Relaxed point defects in SbTlO3 (P-31c)

Each is one defect in a periodic cell, named by the atoms that it adds and removes. Nearby atoms may have rearranged, and its site needn't be the most stable one. Unless it was free, the lattice is the bulk crystal's, which may come from another functional.

Sb in place of one O atom (O47Sb17Tl16, charge +2, atomic moments summing to 0.5 μB), loosely relaxed in r2SCAN+rVV10:
80
Lattice="10.6446 0 0 5.3223 9.2185 0 0 0 14.0462" pbc="T T T"
Tl 5.242 5.897 0.712
Tl 2.754 1.654 0.831
Tl 7.994 1.708 0.836
Tl 10.763 6.006 0.867
O 6.535 7.704 2.114
O 14.411 8.88 2.162
O 5.949 1.603 2.33
O 11.712 7.916 2.337
O 9.079 8.965 2.284
O 11.259 1.572 2.442
O 3.678 3.349 2.447
O 6.431 4.389 2.409
O 8.799 6.031 2.43
O 13.999 6.151 2.454
O 9.038 3.15 2.641
O 11.637 4.357 2.628
Sb 5.506 9.024 3.04
Sb 5.374 0.043 3.407
Sb 8.145 7.613 3.408
Sb 13.334 7.733 3.447
Sb 5.354 3.124 3.497
Sb 2.69 4.647 3.62
Sb 8.043 4.578 3.588
Sb 10.686 3.027 3.793
O 7.016 8.989 4.323
O 12.376 9.109 4.492
O 4.782 1.546 4.598
O 7.391 6.19 4.574
O 9.717 7.958 4.569
O 15.049 8.292 4.556
O 6.945 3.334 4.688
O 4.374 4.429 4.651
O 12.804 6.27 4.692
O 12.403 3.334 4.815
O 9.632 4.413 4.791
Sb 10.14 0.916 5.983
Tl 5.387 6.154 6.148
Tl 2.865 1.444 6.166
Tl 10.662 6.25 6.204
Tl 7.195 1.55 6.37
Tl 7.931 7.671 7.902
Tl 13.323 7.656 7.911
Tl 10.609 3.131 8.038
Tl 5.14 3.26 7.97
O 3.623 0.221 9.377
O 8.954 0.251 9.37
O 0.953 1.338 9.406
O 6.277 1.359 9.374
O 3.21 3.062 9.389
O 8.587 3.101 9.379
O 11.598 4.799 9.384
O 6.303 4.863 9.39
O 3.636 5.896 9.389
O 8.964 5.935 9.384
O 5.886 7.692 9.389
O 11.251 7.683 9.368
Sb 5.284 0.008 10.471
Sb 10.584 0.004 10.511
Sb 2.606 1.515 10.513
Sb 7.933 1.554 10.484
Sb 7.946 4.637 10.508
Sb 13.264 4.598 10.519
Sb 5.275 6.159 10.519
Sb 10.603 6.162 10.498
O 1.592 0.206 11.613
O 6.921 0.242 11.587
O 4.263 1.31 11.598
O 9.573 1.33 11.604
O 1.99 3.063 11.621
O 7.306 3.091 11.591
O 4.28 4.805 11.605
O 9.598 4.838 11.606
O 6.927 5.943 11.617
O 12.255 5.929 11.585
O 4.615 7.688 11.612
O 9.986 7.698 11.597
Tl 5.312 2.998 13.063
Tl 10.616 3.062 13.109
Tl 13.235 7.743 13.138
Tl 7.997 7.677 13.152

Sb in place of one O atom (O47Sb17Tl16, charge +4, atomic moments summing to 0.6 μB), loosely relaxed in r2SCAN+rVV10:
80
Lattice="10.6446 0 0 5.3223 9.2185 0 0 0 14.0462" pbc="T T T"
Tl 7.784 1.504 0.712
Tl 5.197 5.938 0.72
Tl 10.563 6.157 0.723
Tl 2.693 1.498 0.779
O 6.372 7.73 2.264
O 14.152 8.788 2.255
O 5.885 1.446 2.436
O 10.984 1.431 2.407
O 8.784 3.202 2.384
O 11.628 4.299 2.441
O 8.596 6.006 2.426
O 11.537 7.745 2.429
O 8.946 8.926 2.394
O 3.571 3.133 2.48
O 6.169 4.333 2.474
O 13.911 5.995 2.468
Sb 5.198 8.923 3.19
Sb 10.46 3.081 3.362
Sb 7.821 4.552 3.543
Sb 13.174 7.52 3.507
Sb 7.993 7.572 3.458
Sb 10.591 9.118 3.517
Sb 5.239 2.951 3.563
Sb 2.623 4.48 3.559
O 6.802 9.04 4.445
O 12.067 2.943 4.615
O 9.501 4.221 4.642
O 7.244 6.142 4.613
O 9.54 7.847 4.648
O 14.88 7.898 4.557
O 12.24 8.871 4.62
O 4.69 1.402 4.694
O 6.858 3.244 4.689
O 12.59 5.978 4.668
O 4.148 4.154 4.765
Sb 0.979 1.313 5.831
Tl 7.91 1.463 6.131
Tl 5.2 6.073 6.176
Tl 10.557 6.134 6.228
Tl 3.641 1.71 6.846
Tl 7.955 7.686 7.911
Tl 13.325 7.74 7.896
Tl 10.603 3.266 8.05
Tl 5.567 3.313 8.118
O 9.044 0.348 9.35
O 3.744 0.382 9.273
O 1.054 1.42 9.332
O 6.398 1.431 9.357
O 3.336 3.189 9.353
O 8.625 3.204 9.391
O 11.667 4.928 9.39
O 6.392 4.959 9.404
O 3.709 6.014 9.382
O 9.014 6.023 9.415
O 5.968 7.765 9.374
O 11.303 7.774 9.362
Sb 5.36 0.097 10.458
Sb 10.681 0.108 10.468
Sb 2.692 1.64 10.46
Sb 8.033 1.627 10.502
Sb 13.332 4.708 10.495
Sb 5.321 6.273 10.531
Sb 10.671 6.263 10.514
Sb 8.033 4.722 10.568
O 1.701 0.304 11.546
O 4.339 1.409 11.55
O 6.998 0.315 11.574
O 9.688 1.438 11.582
O 2.062 3.16 11.582
O 7.361 3.162 11.6
O 4.34 4.912 11.6
O 9.68 4.936 11.638
O 6.973 6.027 11.62
O 12.326 6.03 11.593
O 4.708 7.815 11.609
O 10.021 7.807 11.584
Tl 5.304 3.095 13.06
Tl 10.692 3.117 13.12
Tl 7.979 7.773 13.104
Tl 13.32 7.753 13.111

Sb in place of one O atom (O47Sb17Tl16, charge -2, atomic moments summing to 0.6 μB), loosely relaxed in r2SCAN+rVV10:
80
Lattice="10.6446 0 0 5.3223 9.2185 0 0 0 14.0462" pbc="T T T"
Tl 2.492 1.531 0.94
Tl 8.188 1.55 0.921
Tl 10.82 5.91 0.915
Tl 5.332 6.143 0.873
O 13.803 5.936 2.174
O 8.678 6.074 2.212
O 6.504 7.924 2.222
O 11.796 7.884 2.169
O 9.186 8.958 2.168
O 6.085 1.555 2.272
O 6.367 4.373 2.33
O 14.453 8.874 2.284
O 3.704 3.167 2.391
O 11.262 1.459 2.484
O 9.016 3.247 2.451
O 11.636 4.182 2.528
Sb 13.404 7.541 3.31
Sb 8.169 7.649 3.295
Sb 10.808 9.185 3.31
Sb 5.393 3.037 3.442
Sb 8.031 4.61 3.447
Sb 2.68 4.496 3.5
Sb 5.457 9.044 3.515
Sb 10.615 2.963 3.814
O 4.509 7.329 4.187
O 7.379 6.197 4.436
O 9.854 7.792 4.353
O 12.453 8.925 4.416
O 7.312 8.958 4.428
O 4.841 1.438 4.502
O 4.392 4.358 4.538
O 12.696 6.112 4.5
O 7.007 3.306 4.583
O 9.631 4.632 4.601
O 12.453 3.32 4.794
Tl 5.423 6.125 6.023
Sb 10.227 0.72 6.094
Tl 10.708 6.266 6.052
Tl 2.729 1.511 6.179
Tl 7.256 1.416 6.319
Tl 5.112 3.225 7.844
Tl 10.506 3.373 7.841
Tl 13.348 7.677 7.823
Tl 7.905 7.754 7.854
O 8.889 0.273 9.446
O 8.534 3.135 9.44
O 5.901 7.765 9.444
O 3.566 0.282 9.469
O 0.914 1.444 9.467
O 6.213 1.429 9.477
O 3.22 3.152 9.496
O 6.283 4.91 9.457
O 11.638 4.926 9.486
O 3.634 5.991 9.477
O 8.954 5.991 9.452
O 11.215 7.772 9.46
Sb 10.561 0.085 10.532
Sb 7.884 1.606 10.55
Sb 5.23 0.075 10.559
Sb 2.565 1.614 10.577
Sb 7.931 4.681 10.556
Sb 13.263 4.694 10.612
Sb 5.283 6.226 10.569
Sb 10.598 6.23 10.567
O 1.548 0.297 11.672
O 6.874 0.305 11.677
O 4.21 1.368 11.689
O 9.535 1.381 11.651
O 1.981 3.155 11.723
O 7.289 3.154 11.671
O 4.274 4.911 11.703
O 9.585 4.888 11.659
O 6.933 6.009 11.669
O 12.236 6.015 11.703
O 4.631 7.764 11.656
O 9.947 7.751 11.681
Tl 5.277 3.064 13.246
Tl 10.582 3.094 13.19
Tl 7.969 7.751 13.238
Tl 13.264 7.781 13.229

Sb in place of one Tl atom (O48Sb17Tl15, charge +2), loosely relaxed in r2SCAN+rVV10:
80
Lattice="10.6446 0 0 5.3223 9.2185 0 0 0 14.0462" pbc="T T T"
Tl 2.685 1.531 0.934
Tl 7.964 1.523 0.934
Tl 5.322 6.146 0.924
Tl 10.642 6.171 0.934
O 5.944 1.536 2.424
O 11.291 1.538 2.401
O 3.664 3.298 2.411
O 8.991 3.28 2.403
O 6.325 4.386 2.413
O 11.65 4.403 2.404
O 8.62 6.136 2.41
O 13.938 6.16 2.412
O 6.346 7.895 2.412
O 11.661 7.913 2.425
O 9.003 8.993 2.424
O 14.326 9.009 2.412
Sb 0.014 -0.001 3.513
Sb 5.321 0.001 3.542
Sb 5.306 3.073 3.525
Sb 10.645 3.074 3.505
Sb 7.975 4.598 3.513
Sb 13.299 4.625 3.513
Sb 7.992 7.67 3.525
Sb 13.311 7.697 3.526
O 4.665 1.537 4.642
O 10.035 1.536 4.626
O 6.958 3.287 4.63
O 12.282 3.312 4.624
O 4.297 4.394 4.631
O 9.619 4.371 4.626
O 7.355 6.135 4.631
O 12.673 6.16 4.633
O 9.642 7.884 4.642
O 14.96 7.911 4.63
O 6.98 8.993 4.631
O 12.302 9.021 4.643
Tl 2.614 1.563 6.086
Tl 8.031 1.565 6.087
Tl 5.324 6.148 6.104
Tl 10.644 6.094 6.087
Tl 5.305 3.061 7.769
Tl 7.999 7.666 7.77
Tl 13.307 7.696 7.77
Sb 10.646 3.073 8.464
O 3.655 0.253 9.377
O 9.028 0.26 9.369
O 6.377 1.313 9.376
O 3.242 3.074 9.369
O 6.375 4.822 9.377
O 3.654 5.894 9.378
O 9.021 5.878 9.371
O 11.256 7.646 9.376
O 5.943 7.716 9.379
O 11.529 1.536 9.458
O 8.873 3.072 9.455
O 11.534 4.607 9.454
Sb 7.978 1.479 10.538
Sb 2.712 1.556 10.541
Sb 2.71 4.591 10.539
Sb 7.975 4.657 10.539
Sb 5.324 6.144 10.474
Sb 10.602 6.176 10.54
Sb 10.645 9.217 10.475
Sb 15.928 9.182 10.541
O 1.645 0.226 11.524
O 7.357 3.068 11.52
O 12.288 5.92 11.522
O 6.962 0.17 11.605
O 4.354 1.331 11.606
O 9.615 1.283 11.648
O 2.063 3.074 11.648
O 4.351 4.812 11.605
O 9.613 4.854 11.646
O 6.962 5.965 11.607
O 4.658 7.65 11.608
O 9.976 7.71 11.606
Tl 5.342 3.072 13.229
Tl 7.974 7.696 13.231
Tl 13.297 7.666 13.232
Tl 10.645 3.072 13.264

Sb in place of one Tl atom (O48Sb17Tl15, charge +1, atomic moments summing to 0.7 μB), loosely relaxed in r2SCAN+rVV10:
80
Lattice="10.6446 0 0 5.3223 9.2185 0 0 0 14.0462" pbc="T T T"
Tl 2.681 1.529 0.913
Tl 7.963 1.522 0.911
Tl 5.318 6.141 0.901
Tl 10.644 6.166 0.912
O 5.944 1.536 2.423
O 11.289 1.536 2.4
O 3.663 3.296 2.411
O 8.991 3.28 2.402
O 6.324 4.385 2.412
O 11.649 4.402 2.404
O 8.62 6.134 2.407
O 13.937 6.158 2.411
O 6.344 7.893 2.408
O 11.659 7.912 2.424
O 9.002 8.993 2.422
O 14.323 9.008 2.411
Sb 5.32 0.002 3.541
Sb 5.305 3.072 3.525
Sb 10.644 3.072 3.506
Sb 7.974 4.597 3.511
Sb 13.298 4.622 3.514
Sb 7.99 7.669 3.521
Sb 13.309 7.695 3.525
Sb 5.334 9.215 3.51
O 4.661 1.537 4.64
O 10.03 1.534 4.621
O 6.96 3.284 4.626
O 12.284 3.307 4.622
O 4.298 4.397 4.629
O 9.619 4.372 4.623
O 7.351 6.135 4.626
O 12.668 6.158 4.63
O 9.641 7.88 4.635
O 14.96 7.907 4.626
O 6.978 8.992 4.626
O 12.302 9.021 4.64
Tl 2.599 1.556 6.126
Tl 8.029 1.562 6.112
Tl 5.324 6.149 6.129
Tl 10.637 6.094 6.12
Tl 5.306 3.062 7.795
Tl 8.014 7.665 7.794
Tl 13.305 7.696 7.798
Sb 10.65 3.087 8.424
O 3.642 0.249 9.38
O 9.022 0.243 9.37
O 6.367 1.309 9.37
O 3.262 3.072 9.375
O 8.872 3.065 9.447
O 6.378 4.821 9.371
O 3.661 5.903 9.374
O 9.022 5.885 9.372
O 11.262 7.638 9.377
O 5.958 7.728 9.379
O 11.524 1.553 9.468
O 11.545 4.609 9.454
Sb 7.978 1.483 10.536
Sb 2.703 1.563 10.544
Sb 2.713 4.593 10.542
Sb 7.984 4.649 10.538
Sb 5.333 6.15 10.464
Sb 10.606 6.166 10.543
Sb 10.64 9.213 10.468
Sb 15.928 9.196 10.543
O 1.643 0.232 11.55
O 7.353 3.07 11.545
O 12.288 5.925 11.547
O 6.957 0.167 11.602
O 4.352 1.33 11.606
O 4.362 4.818 11.604
O 6.969 5.971 11.601
O 4.661 7.652 11.606
O 9.971 7.708 11.605
O 9.608 1.278 11.668
O 2.075 3.078 11.671
O 9.616 4.853 11.661
Tl 5.335 3.073 13.203
Tl 10.646 3.07 13.234
Tl 7.976 7.694 13.203
Tl 13.303 7.68 13.203
